Relaxed point defects in AgCa2TaO6 (P21/m)

Each is one defect in a periodic cell, named by the atoms that it adds and removes. Nearby atoms may have rearranged, and its site needn't be the most stable one. Unless it was free, the lattice is the bulk crystal's, which may come from another functional.

Pd in place of one Ag atom (Ag7Ca16O48PdTa8, charge +3, atomic moments summing to 1.7 μB), loosely relaxed in HSE06:
80
Lattice="-4.6535 7.5187 -5.758 -4.6535 -7.5187 -5.758 -11.775 0 0.1625" pbc="T T T"
Ag -15.18 -0.001 -11.416
O -13.403 -0.327 -10.491
O -10.514 0.424 -10.163
O -19.658 -0.459 -10.063
O -17.027 0.365 -9.255
Ca -9.946 -1.937 -9.113
O -13.289 1.824 -8.863
Ca -16.003 -1.984 -8.843
O -7.505 1.866 -8.826
Ta -7.01 -3.772 -8.617
Ta -12.856 -3.74 -8.567
Ta -13.029 -0.077 -8.552
Ta -6.99 3.765 -8.62
O -12.211 -1.84 -8.5
Ta -12.871 3.757 -8.543
Ta -18.659 0.031 -8.432
Ca -9.804 1.911 -8.402
Ca -15.65 1.959 -8.283
O -18.241 -1.875 -8.198
O -8.726 -3.394 -7.819
O -14.629 -0.408 -7.779
O -8.831 -0.321 -7.807
O -8.713 4.145 -7.841
O -14.549 -3.297 -7.738
O -14.613 4.002 -7.735
O -12.064 0.369 -6.912
O -6.353 -4.079 -6.733
O -12.22 -4.017 -6.677
O -12.231 3.406 -6.664
O -6.372 3.425 -6.747
O -6.463 0.275 -6.648
O -9.813 1.837 -6.056
Ca -7.662 5.525 -6.057
O -9.872 -5.624 -5.973
Ca -7.622 -1.966 -6.021
O -15.779 1.839 -5.99
Ca -13.541 -1.999 -5.947
Ca -13.546 5.605 -5.935
O -15.665 -5.616 -5.813
Ag -4.666 -3.762 -5.684
Ag -10.543 -3.719 -5.665
Ag -10.548 -0.003 -5.682
Ag -4.68 -0.012 -5.744
Ag -16.429 3.748 -5.665
Ag -10.53 3.709 -5.691
O -5.31 5.655 -5.655
Ca -7.514 -5.627 -5.405
O -11.191 5.614 -5.365
Ca -13.379 -5.531 -5.261
O -5.342 -1.866 -5.326
O -11.263 -1.846 -5.309
Ca -7.558 1.903 -5.294
Ca -13.494 1.988 -5.301
O -8.86 -3.425 -4.667
O -14.671 -0.302 -4.685
O -8.846 4.021 -4.701
O -14.731 -3.45 -4.604
O -14.76 4.074 -4.605
O -9.023 -0.384 -4.473
O -6.494 -4.028 -3.604
O -12.286 0.357 -3.615
O -6.51 3.348 -3.645
O -12.395 -4.113 -3.547
O -12.407 3.418 -3.528
O -6.6 0.358 -3.399
O -2.902 1.871 -3.147
Ca -11.248 -1.879 -2.979
Ca -5.51 -1.87 -3.019
Ta -2.412 -0.032 -2.941
O -8.839 1.901 -2.917
Ta -8.297 0.036 -2.665
O -13.563 -1.865 -2.534
O -7.818 -1.868 -2.459
Ca -5.162 1.941 -2.504
Ca -11.103 1.969 -2.341
O -3.992 -0.369 -2.007
O -10.106 -0.322 -1.58
O -1.236 0.516 -1.452
O -7.644 0.302 -0.757
Pd -11.682 0.028 0.094

Pd in place of one Ag atom (Ag7Ca16O48PdTa8, charge +2, atomic moments summing to 0.9 μB), loosely relaxed in HSE06:
80
Lattice="-4.6535 7.5187 -5.758 -4.6535 -7.5187 -5.758 -11.775 0 0.1625" pbc="T T T"
O -13.413 -0.32 -10.542
O -19.554 -0.434 -10.216
O -10.593 0.37 -10.035
O -17.092 0.358 -9.234
Ca -9.999 -1.912 -8.975
O -13.317 1.842 -8.913
Ca -16.01 -1.925 -8.835
O -7.555 1.866 -8.817
Ta -6.989 -3.747 -8.628
Ta -12.966 -0.06 -8.624
Ta -12.896 -3.758 -8.548
O -12.257 -1.866 -8.482
Ta -6.942 0.063 -8.406
Ca -9.85 1.806 -8.332
Ca -15.652 1.944 -8.275
O -18.234 -1.853 -8.183
O -8.716 -3.421 -7.825
O -14.543 -0.375 -7.786
O -8.709 -0.43 -7.788
O -14.607 4.034 -7.778
O -8.673 4.167 -7.8
O -14.569 -3.273 -7.726
O -11.837 0.444 -7.135
O -6.325 3.433 -6.757
O -6.354 -4.06 -6.735
O -12.26 -4.038 -6.655
O -12.234 3.408 -6.673
O -6.399 0.347 -6.581
Ca -7.671 -1.964 -6.055
Ca -7.628 5.628 -6.132
O -9.877 -5.638 -6.01
Ca -13.565 -1.997 -5.958
O -9.784 1.85 -5.988
O -15.721 1.862 -5.965
Ca -13.54 5.566 -5.989
O -15.732 -5.626 -5.832
Ag -4.679 -3.753 -5.696
Ag -10.555 -3.738 -5.692
Ag -10.535 -0.002 -5.705
Ag -4.631 0.005 -5.708
Ag -10.519 3.727 -5.691
Ag -16.395 3.759 -5.647
O -5.317 5.629 -5.53
Ca -7.478 -5.664 -5.444
O -11.277 -1.859 -5.413
O -11.197 5.626 -5.364
O -5.344 -1.853 -5.348
Ca -13.415 1.94 -5.259
Ca -7.532 2.018 -5.32
Ca -13.416 -5.558 -5.237
O -8.854 -3.423 -4.696
O -14.657 -0.308 -4.716
O -8.83 4.047 -4.702
O -14.749 -3.451 -4.59
O -14.733 4.106 -4.607
O -9.21 -0.449 -4.311
O -12.375 0.401 -3.712
O -12.406 -4.158 -3.568
O -6.472 -4.054 -3.587
O -6.533 3.307 -3.586
O -6.637 0.392 -3.491
O -12.379 3.444 -3.522
Ca -11.206 -1.808 -3.068
O -2.839 1.891 -3.147
Ca -5.452 -1.898 -3.046
Ta -2.323 -3.747 -2.871
O -8.893 1.883 -2.886
Ta -8.211 -3.769 -2.817
Ta -14.05 -0.005 -2.784
Ta -8.25 0.05 -2.683
O -13.504 -1.876 -2.54
O -7.797 -1.859 -2.469
Ca -5.089 1.89 -2.542
Ca -11.178 1.846 -2.374
O -4.006 -0.349 -2.152
O -10.279 -0.352 -1.465
O -1.482 0.415 -1.176
O -7.668 0.308 -0.782
Pd -11.742 0.003 0.148
Ag -5.886 -0.001 0.076

Pd in place of one Ag atom (Ag7Ca16O48PdTa8, charge +1), loosely relaxed in HSE06:
80
Lattice="-4.6535 7.5187 -5.758 -4.6535 -7.5187 -5.758 -11.775 0 0.1625" pbc="T T T"
O -13.427 -0.304 -10.589
O -19.542 -0.397 -10.19
O -10.911 0.304 -9.781
O -17.054 0.354 -9.206
Ca -9.924 -1.886 -8.967
O -13.279 1.862 -8.897
Ca -15.965 -1.87 -8.811
O -7.566 1.873 -8.824
Ta -12.768 -0.042 -8.695
Ta -7.011 0.003 -8.579
O -12.201 -1.894 -8.425
Ca -9.86 1.804 -8.274
Ca -15.6 1.877 -8.302
O -18.213 -1.885 -8.203
O -14.421 -0.377 -7.896
O -8.686 -3.443 -7.841
O -14.585 4.079 -7.789
O -8.66 4.144 -7.784
O -14.553 -3.302 -7.748
O -8.702 -0.408 -7.673
O -11.906 0.463 -7.003
O -6.341 -4.097 -6.759
O -6.313 3.46 -6.774
O -12.219 3.421 -6.673
O -12.258 -4.07 -6.65
O -6.407 0.313 -6.646
Ca -7.616 5.646 -6.161
Ca -7.637 -1.938 -6.115
O -9.875 -5.642 -6.028
Ca -13.564 -1.95 -6.029
O -15.714 1.87 -6.005
O -9.79 1.857 -5.938
Ca -13.599 5.653 -5.937
O -15.775 -5.646 -5.821
Ag -4.673 -3.765 -5.727
Ag -10.551 -3.744 -5.691
Ag -10.544 -0.004 -5.651
Ag -10.519 3.743 -5.667
Ag -16.386 3.76 -5.664
Pd -4.691 7.497 -5.744
Ag -16.415 0.005 -5.624
O -5.336 5.614 -5.504
Ca -7.507 -5.632 -5.433
O -11.293 -1.869 -5.402
O -5.333 -1.864 -5.413
Ca -7.495 2.026 -5.425
Ca -13.396 1.883 -5.307
O -11.213 5.637 -5.346
Ca -13.467 -5.631 -5.227
O -14.653 -0.301 -4.752
O -8.83 -3.418 -4.709
O -8.814 4.059 -4.695
O -14.742 -3.443 -4.608
O -14.715 4.091 -4.625
O -9.253 -0.477 -4.215
O -12.368 0.394 -3.667
O -12.391 -4.182 -3.551
O -6.451 -4.055 -3.59
O -6.556 0.412 -3.624
O -6.521 3.278 -3.611
O -12.346 3.42 -3.529
O -2.832 1.882 -3.184
Ca -5.392 -1.956 -3.118
Ca -11.242 -1.83 -3.066
O -8.858 1.855 -2.883
Ta -8.196 -3.757 -2.809
Ta -14.07 -0.01 -2.803
Ta -8.106 0.066 -2.76
Ta -8.21 3.754 -2.796
Ta -14.092 -3.767 -2.739
Ta -14.075 3.758 -2.748
O -13.531 -1.881 -2.561
Ca -5.049 1.909 -2.56
O -7.727 -1.836 -2.482
Ca -11.15 1.847 -2.365
O -4.049 -0.349 -2.22
O -10.557 -0.389 -1.317
O -1.616 0.348 -1.137
O -7.687 0.307 -0.836
Ag -5.895 -0.006 0.068

Pd in place of one Ag atom (Ag7Ca16O48PdTa8, atomic moments summing to 1 μB), loosely relaxed in HSE06:
80
Lattice="-4.6535 7.5187 -5.758 -4.6535 -7.5187 -5.758 -11.775 0 0.1625" pbc="T T T"
O -13.458 -0.32 -10.503
O -19.403 -0.336 -10.318
O -11.071 0.361 -9.51
O -17.026 0.381 -9.236
Ca -10.009 -1.884 -8.945
O -7.527 1.885 -8.868
Ca -15.954 -1.873 -8.825
O -13.365 1.877 -8.824
Ta -12.822 -0.007 -8.609
Ta -6.987 0.001 -8.634
O -12.264 -1.877 -8.355
Ca -9.783 1.874 -8.308
O -18.2 -1.877 -8.223
Ca -15.638 1.889 -8.238
O -8.693 -3.389 -7.83
O -14.572 -3.343 -7.756
O -14.526 -0.379 -7.83
O -8.702 -0.375 -7.804
O -14.589 4.116 -7.764
O -8.696 4.143 -7.843
O -6.34 -4.089 -6.751
O -12.244 -4.076 -6.662
O -6.382 0.32 -6.7
O -12.179 0.359 -6.743
O -12.239 3.434 -6.663
O -6.359 3.436 -6.745
Ca -7.66 -1.859 -6.096
Ca -7.637 5.641 -6.124
O -9.849 -5.631 -6.004
Ca -13.537 -1.88 -6.033
O -9.833 1.881 -6.009
Ca -13.556 5.638 -5.992
O -15.735 -5.624 -5.886
O -15.73 1.877 -5.947
Ag -10.536 -7.512 -5.681
Ag -10.54 -3.748 -5.681
Ag -4.647 -3.749 -5.746
Ag -10.535 0.006 -5.681
Ag -10.531 3.76 -5.683
Pd -16.424 -7.509 -5.597
Ag -16.424 0.007 -5.6
Ag -16.423 3.761 -5.619
O -5.331 5.638 -5.48
Ca -7.513 -5.628 -5.37
O -11.238 -1.869 -5.354
O -5.341 -1.865 -5.417
O -11.221 5.643 -5.359
Ca -13.411 1.872 -5.264
Ca -7.535 1.891 -5.329
Ca -13.433 -5.63 -5.236
O -8.833 -3.423 -4.7
O -14.689 -0.308 -4.663
O -8.827 4.087 -4.702
O -14.713 -3.424 -4.618
O -8.893 -0.348 -4.618
O -14.732 4.101 -4.611
O -6.481 -4.105 -3.601
O -12.369 0.387 -3.558
O -6.498 3.354 -3.608
O -12.374 -4.13 -3.521
O -6.547 0.391 -3.53
O -12.377 3.403 -3.534
Ca -11.288 -1.862 -3.055
Ca -5.434 -1.877 -3.125
O -2.872 1.889 -3.138
O -8.808 1.889 -3.007
Ta -8.208 -3.753 -2.803
Ta -8.251 0.018 -2.751
Ta -8.208 3.765 -2.803
Ta -14.095 -3.754 -2.722
Ta -14.086 0.012 -2.729
Ta -14.095 3.765 -2.721
O -13.545 -1.874 -2.495
O -7.707 -1.865 -2.537
Ca -5.117 1.885 -2.536
Ca -11.064 1.897 -2.421
O -4.045 -0.369 -2.126
O -10.003 -0.349 -1.849
O -1.668 0.347 -1.045
O -7.614 0.332 -0.859

Pd in place of one Ag atom (Ag7Ca16O48PdTa8, charge -1), loosely relaxed in HSE06:
80
Lattice="-4.6535 7.5187 -5.758 -4.6535 -7.5187 -5.758 -11.775 0 0.1625" pbc="T T T"
O -19.357 -0.336 -10.352
O -13.489 -0.332 -10.447
O -17.001 0.385 -9.27
O -11.165 0.393 -9.293
Ca -10.047 -1.837 -8.928
O -7.511 1.879 -8.879
Ca -15.942 -1.883 -8.815
O -13.443 1.882 -8.78
Ta -18.742 -0.014 -8.522
Ta -12.885 0.001 -8.538
O -12.312 -1.878 -8.321
Ca -9.758 1.871 -8.315
O -18.178 -1.886 -8.23
Ca -15.692 1.887 -8.188
O -14.583 -3.378 -7.753
O -8.701 -3.366 -7.846
O -8.68 -0.368 -7.833
O -8.706 4.124 -7.844
O -14.586 4.153 -7.758
O -14.602 -0.387 -7.73
O -12.237 -4.089 -6.657
O -6.358 -4.109 -6.747
O -6.35 0.334 -6.745
O -12.253 3.425 -6.656
O -6.364 3.434 -6.742
O -12.267 0.315 -6.631
Ca -7.64 -1.86 -6.132
Ca -7.645 5.635 -6.109
O -9.834 -5.639 -6.005
Ca -13.555 -1.869 -6.008
O -9.852 1.883 -6.018
Ca -13.581 5.666 -6.035
O -15.717 -5.632 -5.92
O -15.73 1.884 -5.909
Ag -10.53 -3.759 -5.675
Ag -10.539 0.001 -5.679
Ag -10.547 3.76 -5.683
Ag -4.664 3.774 -5.749
Ag -16.415 -3.772 -5.608
Ag -16.426 0.002 -5.597
O -5.346 -1.881 -5.449
O -11.244 5.64 -5.354
O -5.361 5.635 -5.437
Ca -7.498 -5.661 -5.322
O -11.225 -1.881 -5.34
Ca -7.523 1.871 -5.349
Ca -13.434 -5.632 -5.246
Ca -13.437 1.86 -5.224
O -8.824 -3.426 -4.702
O -8.811 -0.314 -4.727
O -8.841 4.091 -4.7
O -14.713 -3.432 -4.615
O -14.727 -0.332 -4.613
O -14.721 4.113 -4.611
O -6.493 -4.151 -3.6
O -6.476 0.388 -3.626
O -6.497 3.378 -3.605
O -12.372 -4.121 -3.514
O -12.397 0.369 -3.523
O -12.378 3.368 -3.512
Ca -5.388 -1.884 -3.169
O -2.9 1.889 -3.128
Ca -11.321 -1.869 -3.043
O -8.766 1.879 -3.036
Ta -8.212 -3.759 -2.798
Ta -8.194 0.001 -2.819
Ta -2.336 0.017 -2.835
Ta -8.212 3.76 -2.799
Ta -14.099 -3.759 -2.718
Ta -14.1 3.761 -2.719
O -7.636 -1.881 -2.577
O -13.568 -1.877 -2.477
Ca -5.136 1.884 -2.543
Ca -11.031 1.84 -2.43
O -9.913 -0.392 -2.063
O -4.077 -0.383 -2.088
O -1.722 0.339 -1.005
O -7.59 0.333 -0.91
Ag -5.886 0.001 0.079
Pd -11.773 0.002 0.161
